Relaxed surfaces of CaTi3O7 (P21/m)

Miller indices refer to the conventional cell with roughly a = 10.5 Å, b = 3.8 Å, c = 6.7 Å, beta = 96.5°. A slab's termination, or an adsorbate's site, needn't be the most stable one. Unless it was free, the lattice is the bulk crystal's, which may come from another functional.

A (101) slab (4 Ca, 28 O and 12 Ti atoms), relaxed in r2SCAN:
44
Lattice="3.7334 0 0 0 13.1675 0 0 0 26.3432" pbc="T T F"
O 0.933 1.014 7.511
Ca 2.8 2.265 8.522
Ti 0.933 12.839 8.611
O 2.8 12.422 8.671
O 0.933 10.764 8.867
O 0.933 3.589 9.074
O 2.8 8.622 9.276
Ti 2.8 10.441 9.373
O 0.933 6.591 10.013
O 0.933 0.809 10.106
Ti 2.8 7.092 10.31
Ti 0.933 4.61 10.517
O 2.8 5.049 10.588
O 2.8 10.704 11.134
O 0.933 2.981 11.739
Ti 0.933 1.117 11.868
O 2.8 7.798 11.939
O 2.8 0.867 12.328
O 0.933 12.263 12.445
Ca 0.933 9.251 12.516
O 0.933 5.331 12.669
Ti 2.8 11.864 12.773
Ti 0.933 3.809 13.57
O 2.8 10.342 13.674
Ca 2.8 6.422 13.827
O 2.8 3.41 13.898
O 0.933 1.638 14.015
O 0.933 7.875 14.404
Ti 2.8 1.388 14.475
O 2.8 12.692 14.604
O 0.933 4.969 15.209
O 0.933 10.624 15.755
Ti 2.8 11.063 15.826
Ti 0.933 8.581 16.034
O 2.8 1.697 16.237
O 2.8 9.082 16.331
Ti 0.933 5.232 16.97
O 0.933 7.051 17.067
O 2.8 12.084 17.27
O 2.8 4.909 17.477
Ti 2.8 2.834 17.732
O 0.933 3.251 17.672
Ca 0.933 0.24 17.822
O 2.8 1.492 18.832

A (201) slab (6 Ca, 42 O and 18 Ti atoms), relaxed in r2SCAN:
66
Lattice="3.7334 0 0 0 17.8892 0 0 0 29.8192" pbc="T T F"
O 0.933 2.44 7.662
Ca 2.8 3.917 8.229
O 0.933 5.258 8.444
Ti 0.933 1.461 9.097
O 2.8 1.061 9.234
O 2.8 7.067 9.435
Ti 0.933 6.581 9.62
O 0.933 17.477 9.984
O 0.933 2.922 10.266
Ti 2.8 17.328 10.54
O 2.8 15.555 10.927
O 0.933 5.466 11.185
O 0.933 7.991 11.339
Ti 0.933 3.704 11.87
Ca 2.8 9.395 12.032
O 0.933 10.776 12.143
O 2.8 0.196 12.156
O 0.933 13.874 12.223
O 2.8 3.644 12.36
Ti 2.8 14.419 12.372
Ti 0.933 6.811 12.68
O 0.933 2.009 13.013
O 2.8 6.547 13.103
O 2.8 12.556 13.217
Ti 0.933 12.137 13.264
Ti 2.8 1.745 13.433
O 2.8 15.56 13.733
O 0.933 4.915 13.762
O 0.933 8.364 13.913
Ca 0.933 17.081 13.876
Ti 2.8 4.842 14.325
O 2.8 0.537 14.717
O 2.8 3.066 14.939
O 0.933 10.923 14.881
O 0.933 13.452 15.102
Ti 0.933 9.148 15.494
O 2.8 5.625 15.906
Ca 2.8 14.797 15.943
O 2.8 9.074 16.057
O 0.933 16.319 16.086
Ti 0.933 12.244 16.386
O 0.933 1.433 16.602
Ti 2.8 1.853 16.556
O 0.933 7.442 16.716
O 2.8 11.98 16.806
Ti 2.8 7.179 17.139
Ti 0.933 17.459 17.447
O 0.933 10.345 17.459
O 2.8 0.115 17.596
O 2.8 3.213 17.676
O 0.933 13.793 17.663
Ca 0.933 4.595 17.788
Ti 2.8 10.285 17.949
O 2.8 5.998 18.48
O 2.8 8.523 18.635
O 0.933 16.324 18.892
Ti 0.933 14.55 19.279
O 2.8 11.067 19.554
O 2.8 14.401 19.835
Ti 2.8 7.408 20.199
O 0.933 6.922 20.384
O 0.933 12.928 20.585
Ti 2.8 12.528 20.723
O 2.8 8.731 21.375
Ca 0.933 10.072 21.591
O 2.8 11.55 22.157
